Relaxed surfaces of Ag5CdCl8 (I-4)

Miller indices refer to the conventional cell with roughly a = 9.1 Å, c = 8.4 Å. A slab's termination, or an adsorbate's site, needn't be the most stable one. Unless it was free, the lattice is the bulk crystal's, which may come from another functional.

A (321) slab (40 Ag, 8 Cd and 64 Cl atoms), relaxed in r2SCAN+rVV10 with the first 35 atoms held:
112
Lattice="7.3535 0 0 3.8964 18.0165 0 0 0 36.0246" pbc="T T F"
Ag 7.321 12.196 15.343
Cl 1.663 6.152 15.378
Cl 8.085 14.713 15.526
Cl 4.278 14.761 15.573
Ag 5.685 8.307 15.755
Ag 2.25 9.436 15.844
Cl 5.337 5.652 16.009
Cl 6.727 2.12 16.303
Cl 5.075 11.177 16.418
Cd 10.427 16.851 16.42
Cl 3.013 3.088 16.549
Ag 6.563 15.917 17.15
Cl 8.735 11.448 17.303
Ag 3.534 12.966 17.433
Ag 2.821 5.822 17.648
Cl 8.413 17.795 17.682
Cl 3.585 8.34 17.831
Cl 7.132 8.387 17.877
Ag 1.185 1.934 18.059
Ag 5.103 3.062 18.149
Cl 4.734 17.296 18.313
Cl 6.124 13.763 18.608
Cl 7.928 4.804 18.722
Cd 5.927 10.477 18.725
Cl 9.763 14.731 18.853
Ag 2.063 9.543 19.454
Cl 4.235 5.074 19.607
Ag 6.388 6.592 19.737
Cl 3.913 11.422 19.986
Ag 9.57 17.466 19.952
Cl 6.438 1.967 20.135
Cl 2.632 2.014 20.181
Ag 7.935 13.577 20.364
Ag 4.5 14.705 20.453
Cl 7.587 10.922 20.618
Cl 0.717 0.965 7.161
Ag 7.015 2.741 8.406
Cl 5.795 15.538 8.516
Cd 5.409 17.833 9.206
Cl 1.998 3.584 9.336
Cl 5.597 4.302 9.556
Cl 7.598 12.458 9.705
Ag 5.979 14.041 10.591
Cl 6.973 0.891 10.671
Cl 5.83 9.651 10.722
Cl 3.18 0.495 10.987
Ag 3.783 3.133 11.002
Cl 2.184 9.371 10.979
Ag 7.765 4.445 11.055
Ag 9.337 17.083 11.319
Ag 4.877 7.589 11.625
Cl 4.321 15.486 11.733
Cd 7.804 11.053 11.784
Cl 8.059 15.089 11.916
Cl 3.15 5.811 11.958
Ag 4.119 10.743 12.239
Cl 6.804 6.143 12.608
Ag 0.893 0.56 12.906
Ag 8.888 7.671 12.899
Cl 5.968 12.487 13.075
Cl 5.071 3.006 13.207
Cl 1.504 3.115 13.226
Cl 9.639 12.014 13.446
Ag 9.985 14.623 13.559
Ag 6.236 15.664 13.663
Cl 3.903 8.628 14.035
Cl 9.795 17.591 14.081
Cl 7.495 9.442 14.211
Cd 3.515 4.721 14.335
Ag 7.157 4.27 14.783
Cl 5.974 17.846 15.012
Ag 4.238 1.288 15.119
Cd 1.717 4.371 20.944
Cl 1.75 7.327 20.994
Cl 7.33 16.398 20.983
Cl 5.396 8.322 21.306
Ag 5.041 3.154 21.842
Cl 3.72 16.725 21.862
Ag 2.011 0.216 22.008
Ag 5.02 10.958 22.242
Cl 6.953 4.949 22.356
Cl 5.697 13.47 22.401
Cl 9.293 13.777 22.605
Ag 3.603 7.068 22.749
Ag 7.518 8.142 22.943
Cl 3.159 4.432 23.064
Cl 4.459 0.956 23.239
Cd 8.67 16.225 23.204
Cl 0.632 1.671 23.484
Cl 2.855 9.979 23.486
Cl 6.685 10.438 24.06
Ag 4.453 14.748 24.134
Ag 8.784 11.957 24.536
Ag 8.132 4.374 24.634
Cl 6.436 16.486 24.603
Cl 4.963 7.125 24.933
Cl 8.738 6.96 25.045
Ag 6.037 1.483 25.199
Cl 10.209 16.417 25.248
Ag 2.236 1.546 25.441
Cd 3.223 8.861 25.759
Cl 3.763 12.732 25.809
Ag 6.874 8.424 26.116
Cl 7.451 13.592 26.107
Ag 6.101 11.563 26.483
Cl 7.537 2.935 26.598
Ag 7.704 16.255 26.731
Cl 4.147 0.868 26.824
Cl 8.717 9.965 27.048
Ag 9.949 14.21 27.332
Cl 4.98 9.55 27.502
Cl 8.813 15.703 28.818

A (001) slab (30 Ag, 6 Cd and 48 Cl atoms), relaxed in r2SCAN+rVV10 with the first 30 atoms held:
84
Lattice="8.6635 0 0 0 17.327 0 0 0 26.6027" pbc="T T F"
Ag 4.332 4.332 11.268
Ag 4.332 12.995 11.268
Cl 3.936 1.821 11.95
Cl 4.728 6.843 11.95
Cl 3.936 10.484 11.95
Cl 4.728 15.506 11.95
Ag 6.428 1.575 12.309
Ag 2.236 7.089 12.309
Ag 6.428 10.238 12.309
Ag 2.236 15.753 12.309
Cl 0.3 1.9 12.571
Cl 8.364 6.764 12.571
Cl 0.3 10.563 12.571
Cl 8.364 15.427 12.571
Cd 0 4.332 13.301
Cd 0 12.995 13.301
Cl 6.232 4.032 14.032
Cl 2.432 4.631 14.032
Cl 6.232 12.696 14.032
Cl 2.432 13.295 14.032
Ag 2.757 2.096 14.294
Ag 5.906 6.567 14.294
Ag 2.757 10.76 14.294
Ag 5.906 15.231 14.294
Cl 6.152 0.396 14.652
Cl 2.511 8.268 14.652
Cl 6.152 9.059 14.652
Cl 2.511 16.931 14.652
Ag 0 0 15.335
Ag 0 8.664 15.335
Cl 0.385 2.257 7.457
Cl 0.427 11.276 7.683
Cl 8.244 14.853 7.837
Ag 8.63 17.23 7.794
Cl 7.992 5.822 7.983
Ag 6.827 3.252 8.189
Cl 4.371 2.66 8.324
Cl 4.32 11.147 8.34
Ag 6.769 11.242 8.307
Cl 4.39 15.528 8.316
Cl 4.117 6.72 8.384
Ag 1.676 6.232 8.539
Ag 2 14.821 8.502
Cd 4.231 0.459 9.473
Cd 4.119 8.964 9.566
Cl 6.724 8.942 9.918
Cl 6.793 0.379 9.975
Ag 0.839 2.37 9.988
Cl 1.635 8.523 10.058
Ag 0.756 10.986 10.084
Ag 6.878 15.155 10.103
Cl 1.799 17.214 10.088
Ag 6.908 6.455 10.208
Cl 1.863 4.623 10.644
Cl 1.856 13.283 10.645
Cl 6.849 12.69 10.653
Cl 6.871 3.995 10.773
Cl 0.26 2.532 15.84
Cl 8.402 6.13 15.855
Cl 0.372 11.149 16.029
Cl 8.28 14.85 16.07
Ag 6.492 2.593 16.397
Ag 2.167 6.057 16.404
Cl 4.246 11.205 16.547
Cl 4.421 14.792 16.543
Cl 4 2.521 16.632
Cl 4.655 6.139 16.634
Ag 6.729 12.197 16.583
Ag 1.932 13.82 16.578
Cd 4.703 8.72 17.041
Cd 3.948 17.27 17.051
Cl 1.746 0.172 18.237
Ag 1.591 2.644 18.167
Ag 7.055 6.022 18.17
Cl 6.897 8.492 18.242
Ag 1.923 10.989 18.228
Cl 6.136 0.075 18.31
Cl 2.503 8.595 18.284
Ag 6.726 15.012 18.26
Cl 6.94 3.662 18.613
Cl 1.727 4.998 18.626
Ag 4.339 12.999 18.911
Cl 6.745 12.676 19.122
Cl 1.932 13.315 19.115

A (001) slab (15 Ag, 3 Cd and 24 Cl atoms), relaxed in r2SCAN+rVV10 with the first 14 atoms held:
42
Lattice="8.6635 0 0 0 8.6635 0 0 0 25.92" pbc="T T F"
Ag 4.332 4.332 11.268
Cl 6.843 3.936 11.95
Cl 1.821 4.728 11.95
Ag 1.575 2.236 12.309
Ag 7.089 6.428 12.309
Cl 6.764 0.3 12.571
Cl 1.9 8.364 12.571
Cd 4.332 0 13.301
Cl 4.032 2.432 14.032
Cl 4.631 6.232 14.032
Ag 6.567 2.757 14.294
Ag 2.096 5.906 14.294
Cl 0.396 2.511 14.652
Cl 8.268 6.152 14.652
Cl 6.256 0.286 7.598
Cl 2.407 8.377 7.598
Ag 0 0 7.73
Ag 2.581 2.081 8.323
Cl 6.522 4.156 8.343
Cl 2.141 4.508 8.343
Ag 6.082 6.583 8.323
Cd 0 4.332 9.685
Cl 0.245 1.786 10.041
Cl 8.418 6.877 10.041
Ag 6.388 1.229 10.067
Ag 2.275 7.434 10.067
Cl 4.002 1.842 10.58
Cl 4.662 6.821 10.58
Cl 6.214 0.432 15.834
Cl 2.449 8.231 15.834
Ag 2.566 2.009 16.322
Ag 6.097 6.655 16.322
Ag 0 0 16.591
Cl 6.119 4.155 16.605
Cl 2.545 4.509 16.605
Cd 0 4.332 16.896
Ag 5.919 1.843 18.155
Ag 2.745 6.821 18.155
Cl 8.412 2.145 18.282
Cl 0.252 6.518 18.282
Cl 3.548 1.663 18.581
Cl 5.116 7.001 18.581

A (301) slab (20 Ag, 4 Cd and 32 Cl atoms), relaxed in r2SCAN+rVV10 with the first 21 atoms held:
56
Lattice="8.6635 0 0 -4.3318 12.9487 0 0 0 25.8936" pbc="T T F"
Ag 2.236 5.223 10.748
Cl -0.396 1.415 11.106
Cl 1.9 7.859 11.166
Cd 4.332 8.648 11.203
Cl 4.631 0.857 11.388
Cl -1.9 8.06 11.73
Ag 2.757 12.247 12.15
Cl 2.511 3.409 12.643
Cl 0.396 10.761 13.118
Ag 0 2.898 13.244
Cl 4.032 10.15 13.251
Cl 6.152 3.674 13.389
Ag -2.096 10.506 13.47
Ag 1.575 8.461 13.642
Ag 6.428 6.277 13.716
Cl 3.936 6.697 13.828
Cl 1.9 0.193 13.887
Cd 4.332 0.982 13.925
Cl 0.3 6.139 14.11
Cl 6.764 0.393 14.452
Ag 2.757 4.581 14.871
Cl 4.001 12.068 6.587
Cl -1.308 5.884 7.054
Cl 2.373 5.606 7.81
Ag 5.04 5.526 8.036
Cd 0.108 4.095 8.188
Cl 6.495 2.697 8.339
Cl 1.654 2.159 8.365
Ag 1.9 8.045 8.367
Cl -0.204 9.365 8.366
Ag -3.502 11.105 8.452
Ag 7.997 0.564 8.567
Cl 4.599 8.458 8.666
Ag -1.365 7.235 9.314
Cl 2.609 11.135 9.912
Ag 0.15 10.686 10.523
Cl -0.271 5.032 10.563
Cl 4.723 5.376 10.582
Cl -2.33 11.419 10.579
Ag 2.161 1.223 10.838
Ag 6.081 3.164 10.848
Cl -2.023 8.653 15.355
Ag 4.166 8.643 15.793
Cl 4.117 2.532 15.923
Cl 0.416 2.679 15.975
Ag 6.614 2.85 15.994
Cl 1.682 8.895 16.129
Ag 1.002 0.234 16.296
Ag 1.941 11.605 16.535
Cl 6.489 5.312 16.67
Cl -0.487 12.185 16.677
Cd 0.073 6.438 16.765
Cl 2.37 5.562 17.117
Cl 4.315 11.09 17.116
Ag -0.716 9.898 17.393
Cl -0.567 7.896 18.709

A (501) slab (35 Ag, 7 Cd and 56 Cl atoms), relaxed in r2SCAN+rVV10 with the first 39 atoms held:
98
Lattice="8.6635 0 0 -4.3318 20.794 0 0 0 27.7477" pbc="T T F"
Cl 1.9 16.756 11.402
Ag 2.096 2.016 12.028
Cl 4.728 6.541 12.022
Cl -1.9 16.881 11.988
Cl -0.3 5.918 12.074
Cl -0.396 2.419 12.194
Ag 5.906 4.192 12.241
Ag 2.236 6.241 12.338
Cl 2.511 12.151 12.284
Cl 4.631 1.829 12.401
Ag 0 11.566 12.814
Ag 7.089 0.184 12.952
Cl 1.9 8.8 13.096
Cl -2.511 12.316 13.059
Cd 4.332 9.577 13.237
Cl 6.764 8.925 13.683
Ag -2.236 14.854 13.723
Cl 0.396 19.378 13.717
Cl 4.032 18.755 13.769
Cl 3.936 15.256 13.889
Ag 1.575 17.029 13.936
Cl 2.511 4.195 13.979
Ag -2.096 19.079 14.033
Cl 0.3 14.666 14.096
Ag 0 3.61 14.508
Ag 2.757 13.021 14.647
Cl 1.9 0.843 14.791
Cl 6.152 4.36 14.753
Cd 4.332 1.62 14.932
Cl 6.764 0.968 15.377
Ag 6.428 6.897 15.418
Cl 0.396 11.422 15.412
Cl 4.032 10.798 15.464
Cl 3.936 7.299 15.584
Ag 1.575 9.072 15.631
Ag -2.096 11.122 15.727
Cl -1.821 17.032 15.673
Cl 0.3 6.709 15.79
Cl 1.821 17.197 16.448
Cl -1.06 15.005 7.132
Cl -0.068 0.837 7.523
Cl 2.634 14.782 7.739
Cl 6.069 11.923 8.049
Ag 5.2 14.731 7.95
Cd -0.259 12.806 8.174
Cl 1.791 11.456 8.266
Cl 7.038 7.257 8.692
Ag 1.58 16.746 8.715
Cl -0.146 18.485 8.842
Ag -3.633 19.889 9.036
Cl 4.718 17.43 9.106
Ag 4.688 6.304 9.368
Cl 1.456 3.489 9.494
Cl 2.165 6.988 9.508
Ag -1.314 16.191 9.51
Cd -0.104 5.438 9.569
Ag 8.201 1.764 9.728
Cl 6.291 3.991 9.673
Ag 2.457 13.504 10.077
Ag 1.956 9.591 10.228
Cl -0.139 13.924 10.484
Cl 2.504 20.46 10.46
Cl -0.477 10.219 10.636
Ag 6.049 11.998 10.571
Cl 4.802 14.335 10.579
Cl 4.496 9.765 10.694
Ag 0.169 19.561 11.118
Ag 6.856 8.068 11.185
Cl -2.313 20.343 11.208
Cd 4.325 16.935 11.686
Ag 2.515 5.057 16.37
Cl -2.46 13.648 16.449
Ag 4.448 17.109 16.527
Cd -0.027 14.125 16.745
Cl 2.51 13.818 17.006
Cl 4.061 2.96 17.077
Cl 0.373 3.044 17.168
Ag 1.952 19.812 17.189
Ag 1.28 0.661 17.298
Ag 6.567 3.222 17.252
Cl 6.728 8.998 17.272
Cl -0.486 20.405 17.552
Ag 4.232 8.909 17.757
Ag -0.649 17.988 17.799
Cl 4.303 19.443 17.96
Cl 6.448 5.593 18.222
Cl 1.75 9.213 18.167
Cd -0.023 6.796 18.508
Cl 2.225 5.755 18.726
Ag 2.376 11.788 18.809
Ag 4.929 13.524 18.837
Cl -0.181 15.78 18.856
Ag 2.277 15.944 18.909
Cl -0.07 12.448 18.997
Cl 4.682 15.956 19.137
Ag -0.804 10.17 19.409
Cl 4.736 11.142 19.382
Cl -0.705 8.042 20.568

A (501) slab (35 Ag, 7 Cd and 56 Cl atoms), relaxed in r2SCAN+rVV10 with the first 36 atoms held:
98
Lattice="8.6635 0 0 -4.3318 20.794 0 0 0 26.225" pbc="T T F"
Cl 2.432 2.239 11.175
Ag 2.096 8.168 11.216
Cl -0.396 8.571 11.382
Ag 5.906 10.343 11.429
Ag 2.236 12.393 11.526
Cl 2.511 18.303 11.472
Cl 4.631 7.98 11.589
Ag 0 17.718 12.001
Ag 7.089 6.336 12.14
Cl -2.511 18.468 12.246
Cl 1.9 14.952 12.284
Cd 4.332 15.729 12.425
Ag 2.096 0.212 12.911
Cl 4.728 4.736 12.905
Cl -1.9 15.077 12.87
Cl -0.3 4.113 12.957
Cl 8.268 0.614 13.077
Ag 5.906 2.387 13.123
Ag 2.236 4.436 13.22
Cl 2.511 10.347 13.166
Cl 4.631 0.024 13.283
Ag 0 9.761 13.696
Ag 2.757 19.173 13.834
Cl 6.152 10.512 13.941
Cl 1.9 6.995 13.979
Cd 4.332 7.772 14.12
Cl 6.764 7.12 14.565
Ag -2.236 13.049 14.605
Cl 0.396 17.573 14.599
Cl 4.032 16.95 14.651
Cl 3.936 13.451 14.771
Ag 1.575 15.224 14.818
Cl 2.511 2.39 14.861
Ag -2.096 17.274 14.915
Cl 0.3 12.861 14.978
Cl 6.152 2.555 15.636
Cl 4.566 3.053 7.008
Cl -2.527 18.206 7.25
Cl -0.209 8.652 7.554
Cl 4.057 6.662 7.704
Cl 2.139 18.217 7.723
Ag 6.73 3.375 7.964
Cd -0.266 18.213 8.04
Cl -1.288 13.037 8.055
Ag 2.051 7.885 8.314
Cl 0.449 3.325 8.424
Ag 6.222 7.711 8.358
Ag 4.91 12.917 8.649
Cl 2.535 13.601 8.7
Ag 3.202 2.826 8.948
Cl 5.722 10.193 8.942
Cd -0.316 10.827 9.007
Ag 2.374 16.06 9.294
Cl 2.165 10.296 9.455
Cl 0.076 0.045 9.556
Cl 6.822 5.556 9.749
Ag -3.032 18.591 9.742
Cl -0.437 20.116 9.745
Cl -0.167 16.257 9.771
Ag 2.024 20.359 9.832
Cl 4.858 16.06 9.934
Ag 4.325 5.292 10.1
Ag -1.655 14.158 10.423
Cl 1.913 5.7 10.512
Cl 6.053 2.149 10.561
Cd -0.07 2.487 10.816
Cl -0.285 12.051 11.348
Cl 4.719 12.752 11.419
Ag 0.047 1.835 15.502
Ag 2.947 11.21 15.53
Cl -2.324 19.84 15.741
Cd 4.212 0.327 15.856
Cl 2.279 20.066 16.222
Cl 4.04 8.987 16.327
Cl 0.461 9.343 16.259
Ag 6.397 5.023 16.479
Cl 3.895 5.276 16.469
Cl 0.209 4.688 16.623
Ag 1.653 6.966 16.556
Cl -2.177 14.956 16.669
Ag 6.602 9.056 16.779
Ag 3.945 15.066 16.948
Cd 0.262 11.827 17.315
Ag 2.253 3.354 17.353
Cl 1.495 15.492 17.38
Ag -1.162 16.913 17.622
Cl -2.06 11.484 17.819
Ag -3.906 19.809 17.874
Cl 2.58 12.051 17.95
Ag 2.169 18.023 18.018
Cl 3.956 1.531 18.158
Ag 6.429 1.5 18.206
Cl 0.205 1.455 18.332
Cl 6.564 6.886 18.306
Cl 4.576 17.411 18.399
Ag 4.188 7.155 18.611
Cl -0.114 18.813 18.605
Cl 1.846 7.162 19.02
